Relaxed structures: amorphous La50Al31Hf19 oxide

A learned potential made each cell by melting and quenching, and DFT then relaxed it at 0 K.

A cell of the glass, with its volume free (Al12Hf7La20O62), relaxed in r2SCAN+rVV10:
101
Lattice="11.3187 0 0 0 11.3187 0 0 0 11.3187" pbc="T T T"
O 8.327 1.921 0.346
Al 2.838 4.758 0.291
O 9.432 7.902 0.263
O 1.487 1.042 0.481
O 6.735 6.738 0.502
La 0.297 7.003 0.548
La 8.717 5.57 0.637
O 4.066 1.644 0.72
La 6.055 3.015 0.734
O 2.569 6.437 0.802
O 11.082 4.428 0.915
O 0.997 9.333 0.88
La 5.369 10.753 1.145
Hf 0.164 11.063 1.13
O 2.271 3.606 1.533
O 3.808 8.973 1.568
La 4.876 6.888 1.773
Hf 2.625 1.581 2.194
La 8.783 9.036 2.248
O 6.55 1.246 2.307
Al 0.673 3.816 2.294
O 7.71 4.283 2.365
O 6.571 9.138 2.38
O 10.073 11.047 2.602
La 8.857 2.115 2.826
O 0.008 2.262 2.826
O 0.444 7.677 2.907
O 1.448 11.219 2.902
O 9.356 6.583 3.001
O 4.11 0.598 3.221
O 4.568 4.56 3.182
La 2.264 8.952 3.25
O 0.506 4.949 3.616
O 6.298 6.556 3.609
Al 5.756 1.152 3.884
Al 10.981 6.462 3.867
O 2.332 2.65 4.016
Hf 8.05 5.425 4.052
Hf 11.298 0.082 4.408
Al 3.711 3.59 4.377
O 3.929 7.197 4.386
Al 4.985 5.698 4.534
O 8.474 9.644 4.549
O 7.276 2.006 4.643
O 9.311 4.046 4.643
La 6.237 8.803 4.691
O 4.904 2.421 5.048
O 5.892 11.08 4.99
O 9.927 1.255 5.2
La 0.151 3.257 5.341
O 11.092 9.645 5.264
O 6.467 4.88 5.483
O 10.66 6.866 5.537
O 7.94 7.117 5.549
O 3.07 9.376 5.547
O 3.796 4.812 5.649
Al 6.438 3.134 5.687
O 1.331 0.551 5.811
Hf 9.436 8.507 5.935
La 3.705 0.358 6.041
Al 3.559 7.733 6.084
La 7.925 0.318 6.345
O 5.265 7.702 6.706
O 0.983 4.3 7.196
Hf 7.003 6.327 7.223
O 2.367 7.112 7.206
O 7.93 9.444 7.204
O 6.902 2.658 7.295
La 1.183 9.714 7.323
O 5.785 0.246 7.627
O 8.683 5.342 7.578
O 10.376 8.55 7.731
La 3.19 4.725 7.892
La 11.277 6.286 7.923
O 3.234 10.423 8.107
O 4.008 2.358 8.189
O 5.609 5.231 8.229
Al 5.695 1.849 8.324
La 5.576 9.501 8.684
O 0.704 0.068 8.928
O 8.932 0.839 8.882
La 8.645 3.509 8.92
O 7.185 7.361 8.98
Al 10.603 0.819 9.595
La 9.039 9.056 9.608
O 0.78 7.737 9.733
La 2.854 0.96 9.813
O 10.845 2.528 9.825
O 6.41 1.79 9.911
O 10.313 5.198 9.911
O 4.594 7.574 10
Hf 5.911 6.067 10.086
O 1.836 4.377 10.187
Al 7.855 0.787 10.391
Al 0.136 3.982 10.528
O 7.313 4.522 10.465
O 7.257 10.436 10.544
O 4.231 10.524 10.479
La 2.75 8.701 10.613
O 10.152 11.02 10.924
O 4.558 4.84 11.179

A cell of the glass, with its volume free (Al12Hf8La18O61), relaxed in r2SCAN+rVV10:
99
Lattice="11.2783 0 0 0 11.2783 0 0 0 11.2783" pbc="T T T"
O 1.935 6.262 0.069
O 2.053 9.135 0.104
Al 7.727 3.865 0.309
La 5.914 1.059 0.455
Hf 3.397 7.575 0.529
O 8.108 0.154 0.574
O 7.434 5.5 0.876
O 4.647 6.061 1.021
O 9.151 8.665 1.063
O 1.512 1.418 1.304
La 0.618 4.467 1.491
Al 8.961 10.306 1.641
O 10.633 10.997 1.639
O 4.686 8.75 1.716
O 4.431 2.454 1.79
O 10.381 2.538 1.832
O 7.54 2.853 1.754
O 10.946 6.65 1.78
O 3.428 11.135 2.209
Al 0.043 1.196 2.292
La 5.567 4.368 2.276
La 1.53 9.917 2.256
La 8.474 6.96 2.548
O 2.295 7.54 2.514
O 6.071 0.025 2.675
Al 4.776 10.17 2.725
Al 8.965 2.936 2.795
Hf 2.984 1.761 2.854
Al 0.655 7.193 3.143
O 1.878 3.402 3.249
O 9.377 4.594 3.201
O 8.47 10.342 3.371
O 0.794 0.733 3.796
O 6.513 6.213 3.797
La 4.414 7.239 3.762
O 0.202 8.712 3.863
O 8.879 1.776 4.094
O 4.242 4.899 4.098
O 0.655 5.844 4.23
Hf 7.22 0.567 4.279
O 4.45 9.501 4.312
O 6.232 2.42 4.599
O 3.607 1.228 4.731
O 9.227 6.982 4.83
Hf 10.072 5.223 4.998
La 10.226 10.405 4.975
La 2.401 4.637 5.343
La 6.104 4.679 5.731
O 1.853 10.252 5.674
Al 5.021 1.827 5.831
O 11.157 3.485 5.843
O 5.705 0.078 5.864
O 8.214 0.113 6.021
O 3.283 6.786 6.02
Hf 3.791 10.425 5.995
La 1.533 1.471 6.054
O 8.421 4.572 6.091
O 4.136 3.315 6.411
La 8.967 2.283 6.739
La 0.989 8.124 6.772
O 10.838 5.916 6.909
O 10.121 9.108 6.892
O 11.029 0.63 7.127
O 6.248 2.122 7.286
La 8.428 6.944 7.282
O 3.483 0.707 7.368
Al 0.021 4.291 7.445
O 4.096 9.081 7.44
O 5.936 6.423 7.5
Hf 6.855 0.032 7.816
O 1.682 4.036 7.869
Hf 4.047 7.086 7.908
O 7.612 9.453 8.069
O 10.134 3.475 8.439
O 1.408 9.786 8.435
O 2.059 6.944 8.491
Al 9.313 9.416 8.467
Al 0.296 11.094 8.621
O 8.325 1.046 8.687
La 4.517 2.653 8.779
O 4.009 5.163 9.121
O 9.615 7.821 9.126
O 8.15 5.481 9.169
O 5.629 0.146 9.394
La 3.41 10.274 9.514
O 10.223 10.429 9.535
Al 9.639 4.692 9.615
Hf 1.958 5.205 9.603
O 0.816 1.009 9.816
O 11.149 5.534 9.937
O 4.35 7.844 9.968
La 6.08 5.995 10.217
O 3.537 1.251 10.488
La 9.665 1.265 10.563
O 6.258 3.398 10.693
O 1.818 3.546 10.842
Al 1.941 1.802 10.897
La 11.042 7.873 10.864
O 9.315 3.652 10.98

A cell of the glass, with its volume free (Al12Hf7La20O62), relaxed in r2SCAN+rVV10:
101
Lattice="11.4213 0 0 0 11.4213 0 0 0 11.4213" pbc="T T T"
O 5.795 3.223 0.082
La 5.438 1.039 0.192
O 10.779 9.742 0.251
Al 4.84 9.448 0.385
O 3.456 10.621 0.549
La 4.631 5.214 0.591
O 0.172 4.057 0.794
La 8.33 5.445 0.809
O 6.309 10.257 0.847
O 11.351 6.834 0.928
O 2.425 5.971 0.984
O 3.482 1.952 1.246
O 4.661 7.944 1.214
O 8.311 1.147 1.392
O 0.486 0.648 1.497
Al 0.85 5.499 1.636
Hf 10.238 8.312 1.723
O 8.6 9.518 1.775
Hf 2.393 0.423 1.906
O 6.234 5.604 2.272
La 10.176 2.589 2.423
O 8.945 6.985 2.634
La 6.702 7.947 2.648
La 2.714 7.961 2.748
O 9.107 4.457 2.816
Al 4.148 2.304 2.883
O 5.315 0.964 3.071
O 4.188 4.004 3.113
La 7.69 11.21 3.143
O 3.144 10.444 3.15
O 11.333 8.786 3.301
O 1.149 5.677 3.372
O 2.679 1.576 3.636
O 5.906 9.693 3.867
Al 4.683 10.918 3.903
O 4.412 7.013 4.056
Hf 5.421 5.255 4.231
Al 8.814 5.649 4.162
O 8.722 1.547 4.406
O 11.335 2.511 4.457
O 7.162 6.405 4.624
O 8.824 9.717 4.588
Al 10.575 9.691 4.639
La 1.904 3.766 4.734
O 11.216 11.298 4.769
O 2.3 8.707 4.928
Al 10.324 1.304 5.208
O 6.059 3.546 5.229
O 8.761 4.267 5.398
O 9.823 6.533 5.371
La 0.719 6.999 5.485
O 4.41 10.99 5.621
La 2.12 0.059 5.661
O 3.892 4.707 5.844
Hf 7.815 2.697 6.021
La 4.21 8.383 6.122
O 10.9 8.915 6.182
La 8.262 8.149 6.251
O 0.716 4.789 6.353
O 3.179 2.125 6.458
Al 4.738 3.097 6.479
O 9.552 1.543 6.777
O 6.129 1.905 7.041
La 10.05 4.886 7.321
O 5.258 6.6 7.321
O 2.436 7.136 7.289
O 6.41 9.23 7.42
O 0.66 0.742 7.551
O 2.955 10.357 7.817
La 5.424 11.288 7.769
O 8.281 3.473 7.859
Hf 3.562 5.56 7.868
O 4.538 3.703 8.181
La 0.417 9.468 8.226
O 8.433 6.881 8.257
Hf 10.415 1.07 8.516
La 2.27 2.387 8.733
O 9.84 10.579 8.738
O 11.075 7.446 8.852
O 2.054 4.625 8.997
La 6.092 7.451 9.227
O 11.164 2.845 9.301
La 6.564 3.552 9.32
O 4.088 0.885 9.592
Al 9.57 6.972 9.599
O 4.032 6.296 9.752
Hf 2.993 10.476 9.842
O 10.095 5.354 10.049
O 1.927 8.828 10.022
O 4.888 9.527 10.032
O 7.368 1.162 10.076
O 1.263 0.144 10.195
La 1.53 6.613 10.205
O 6.669 5.634 10.602
O 10.037 0.816 10.72
Al 10.692 3.848 10.672
La 8.496 10.093 10.917
O 8.785 7.74 10.989
Al 8.592 1.692 11.208
O 9.122 3.32 11.349
Al 11.414 11.342 11.395

A cell of the glass, with its volume free (Al12Hf7La20O62), relaxed in r2SCAN+rVV10:
101
Lattice="11.3901 0 0 0 11.3901 0 0 0 11.3901" pbc="T T T"
O 7.908 8.135 0.007
Al 8.91 4.142 0.076
O 10.797 7.451 0.136
La 3.814 1.334 0.54
La 10.418 9.733 0.714
O 4.06 3.69 0.758
O 2.179 5.717 0.928
La 7.802 0.787 1.021
La 3.441 8.065 1.032
O 9.047 5.677 1.063
O 1.698 1.782 1.232
O 5.654 9.422 1.419
O 8.582 3.035 1.499
Al 7.259 8.745 1.546
O 10.304 0.899 1.754
La 0.089 5.638 1.838
Al 3.411 4.856 1.886
O 3.256 10.63 1.892
La 6.772 5.097 2.013
O 8.386 10.015 2.037
O 4.611 6.139 2.211
O 5.586 0.745 2.385
Al 4.871 10.504 2.582
O 7.255 7.445 2.653
La 1.194 0.243 2.855
O 2.222 7.75 2.992
O 11.109 9.536 3.06
Hf 9.663 2.324 3.221
O 10.966 3.864 3.328
O 2.661 4.672 3.458
O 7.954 1.099 3.64
O 6.238 3.409 3.578
Al 6.246 1.672 3.748
O 2.805 1.448 3.96
O 8.415 5.66 4.244
O 11.209 6.561 4.177
Al 7.587 7.201 4.323
Hf 0.828 8.297 4.289
O 4.854 10.099 4.3
La 9.269 10.413 4.349
O 10.658 1.036 4.495
La 3.785 6.52 4.514
O 1.9 10.341 4.903
O 9.017 3.276 4.977
Hf 10.242 4.976 5.061
O 6.076 6.763 5.125
Hf 3.577 0.104 5.236
La 2.184 3.295 5.248
O 5.423 1.312 5.289
O 8.179 8.56 5.254
La 6.94 4.332 5.662
O 2.24 7.803 5.781
O 4.141 4.622 5.999
O 11.275 9.018 6.028
O 0.019 3.821 6.332
La 5.778 8.88 6.469
O 2.716 1.471 6.596
La 9.793 1.804 6.667
O 9.528 5.736 6.79
Al 6.134 1.137 6.889
Hf 1.751 9.459 6.857
O 3.637 10.338 6.959
O 6.691 10.901 7.077
O 7.372 2.354 7.172
O 9.611 10.901 7.228
La 9.482 8.024 7.39
Al 4.683 5.245 7.536
O 4.391 6.98 7.623
O 6.458 5.159 7.812
O 7.406 8.424 8.146
O 5.037 1.278 8.281
O 1.271 10.944 8.317
Hf 3.03 0.939 8.505
La 10.446 4.652 8.717
O 2.192 8.605 8.742
O 10.772 1.601 8.764
O 4.319 4.239 8.891
Al 3.769 7.888 9.005
Hf 10.522 11.007 8.979
O 10.892 8.912 9.208
O 5.124 8.953 9.276
La 6.459 3.131 9.438
O 0.791 6.117 9.353
La 6.637 10.579 9.393
O 9.044 6.384 9.547
La 6.543 6.788 9.577
O 2.306 2.29 9.761
O 8.824 3.286 9.906
Al 1.803 10.103 9.96
Al 0.538 7.698 10.065
O 3.275 11.063 10.116
La 2.635 4.704 10.263
O 3.952 6.826 10.387
O 9.012 11.011 10.416
O 0.421 11.036 10.748
O 6.218 1.139 10.839
La 0.045 1.988 11.135
O 7.04 4.798 11.107
O 1.569 8.743 11.135
Al 9.166 6.9 11.207
O 10.842 4.237 11.291

A cell of the glass, with its volume free (Al12Hf8La18O61), relaxed in r2SCAN+rVV10:
99
Lattice="11.2507 0 0 0 11.2507 0 0 0 11.2507" pbc="T T T"
O 0.385 6.952 0.126
O 10.645 1.915 0.44
O 3.768 2.947 0.483
La 0.566 4.098 0.486
Al 3.81 4.843 0.458
Hf 9.585 6.569 0.859
La 2.43 7.581 1.003
O 7.992 0.802 1.061
O 1.387 9.695 1.188
La 6.46 2.776 1.515
O 7.817 7.566 1.475
Al 9.658 1.1 1.614
O 8.011 4.939 1.581
O 2.431 5.2 1.62
La 3.1 0.064 1.737
O 5.029 4.608 1.82
O 10.574 5.08 2.28
O 10.505 7.889 2.335
O 4.103 9.232 2.45
O 10.264 10.902 2.417
O 1.64 1.896 2.574
O 4.922 1.299 2.668
La 6.298 6.3 2.763
O 9.181 2.273 2.887
Hf 0.403 9.541 2.9
La 3.263 3.48 3.207
Hf 8.931 4.352 3.289
O 1.965 8.011 3.493
La 8.604 8.747 3.56
O 6.965 3.659 3.681
Al 3.705 8.305 3.915
O 1.667 10.793 3.948
O 6.424 8.461 4.009
Al 1.053 1.201 4.097
O 8.462 6.207 4.13
La 0.316 6.317 4.1
La 5.753 10.776 4.243
Al 9.095 1.274 4.347
O 8.204 11.002 4.4
O 4.344 6.707 4.479
O 1.968 4.899 4.634
O 10.744 1.228 4.878
O 10.955 8.918 4.858
O 9.965 4.41 5.081
O 1.929 2.08 5.319
O 4.476 3.83 5.295
O 4.003 9.401 5.289
Hf 6.486 3.022 5.541
O 5.443 1.251 5.717
O 8.256 2.044 5.702
Hf 3.354 5.514 5.932
O 7.037 4.916 6.119
O 8.613 8.035 6.113
La 1.888 9.544 6.22
La 6.091 7.759 6.312
Hf 8.873 5.832 6.367
O 10.799 6.596 6.372
Al 10.321 8.265 6.382
La 11.182 3.157 6.584
O 6.62 9.994 6.619
O 2.553 7.269 6.679
La 3.603 2.053 6.766
La 8.768 11.079 6.957
O 2.282 4.273 7.358
O 4.789 5.702 7.502
O 6.024 3.139 7.624
O 10.885 9.321 7.623
O 10.402 1.321 7.712
O 9.457 4.505 7.831
Al 6.394 4.977 7.848
O 2.94 10.964 7.84
O 7.426 6.511 7.974
La 5.306 10.529 8.314
O 7.211 0.781 8.471
O 5.166 8.289 8.542
La 3.296 6.935 8.932
O 3.435 2.462 9.043
Al 6.959 2.546 9.017
Al 2.233 3.729 9.021
O 0.641 3.072 9.375
Al 8.92 4.253 9.496
O 7.1 4.388 9.459
Al 2.432 10.675 9.531
Hf 10.713 1.395 9.686
O 8.686 2.451 9.73
O 2.291 8.915 9.757
O 0.872 0.029 9.89
O 9.465 10.92 9.881
La 11.012 8.988 10.059
O 2.617 4.909 10.234
La 6.823 7.536 10.228
O 6.628 9.88 10.292
Hf 7.679 0.237 10.442
O 5.991 1.824 10.409
Al 4.201 1.868 10.458
O 9.13 7.682 10.456
O 3.674 0.176 10.576
O 9.828 4.956 10.785
O 4.506 6.491 11.168

A cell of the glass, with its volume free (Al12Hf7La20O62), relaxed in r2SCAN+rVV10:
101
Lattice="11.4527 0 0 0 11.4527 0 0 0 11.4527" pbc="T T T"
Al 7.423 0.969 0.066
O 3.491 6.543 0.09
O 5.762 1.533 0.182
O 0.619 6.522 0.267
O 9.046 7.866 0.534
Al 2.679 10.189 0.637
O 5.814 7.916 0.68
La 7.955 5.906 0.877
O 3.489 2.965 1.012
O 0.889 3.103 1.066
O 1.148 9.646 1.272
La 7.64 9.502 1.561
O 7.913 0.517 1.698
La 2.219 4.958 1.776
O 5.209 5.34 1.933
O 9.942 5.627 1.979
O 3.742 10.495 2.012
Al 5.357 7.079 2.15
La 11.108 7.652 2.089
O 10.676 1.191 2.162
O 8.86 3.192 2.201
La 4.523 1.379 2.284
Al 0.52 2.307 2.577
Al 8.995 1.471 2.668
O 9.591 9.6 2.884
O 6.946 7.285 2.954
Al 9.831 4.355 3.095
O 1.312 6.461 3.107
O 1.84 1.353 3.158
La 0.456 10.82 3.163
O 4.252 7.744 3.315
O 5.892 2.967 3.422
Al 5.057 4.493 3.498
O 11.351 3.605 3.563
O 3.34 4.216 3.745
Hf 3.809 9.807 3.947
O 5.96 9.751 3.879
O 8.825 1.325 4.396
O 1.848 9.492 4.522
O 4.121 0.244 4.627
Al 9.444 9.213 4.579
O 9.269 4.669 4.726
O 5.516 5.657 4.8
Hf 6.129 7.886 4.785
La 2.691 6.442 4.855
O 10.563 7.876 4.864
La 7.419 3.073 5.225
La 2.634 2.392 5.332
O 7.957 8.665 5.338
O 10.527 10.456 5.308
O 0.15 1.827 5.717
Hf 10.866 3.742 5.737
O 1.333 4.412 5.708
O 4.42 8.796 5.729
O 5.088 3.25 6.232
La 5.908 10.973 6.231
Hf 9.852 0.786 6.256
Hf 0.397 8.982 6.312
La 9.09 6.727 6.536
O 1.522 7.391 6.523
O 7.99 0.138 6.837
O 9.303 2.697 6.769
O 6.283 7.174 6.829
O 7.497 4.822 6.936
Hf 5.461 5.178 6.904
O 3.632 5.946 7.168
O 10.656 5.056 7.287
O 2.742 2.912 7.53
O 10.481 8.351 7.605
O 1.626 9.927 7.654
O 5.079 0.967 7.859
La 1.56 4.938 7.95
La 3.286 8.266 7.901
O 10.417 0.083 8.018
Al 4.426 2.618 8.006
O 5.945 9.681 8.272
Al 6.448 7.978 8.416
O 5.479 3.998 8.623
O 8.133 7.818 8.825
La 8.161 3.776 8.881
La 8.564 10.322 8.896
O 1.638 7.057 9.211
O 5.157 7.299 9.409
La 0.583 11.066 9.477
O 3.85 2.255 9.768
La 10.424 7.405 9.912
La 4.886 0.011 9.961
O 0.437 1.975 10.081
O 9.654 5.044 10.227
O 10.398 9.728 10.18
O 2.184 4.491 10.422
O 8.54 1.824 10.469
Al 1.977 6.267 10.688
O 3.593 9.333 10.776
O 7.126 10.795 10.825
Hf 2.204 2.372 10.927
La 4.937 4.158 10.946
O 7.106 4.424 10.882
Al 4.535 7.837 10.951
O 2.544 0.32 11.234
La 10.279 3.147 11.375
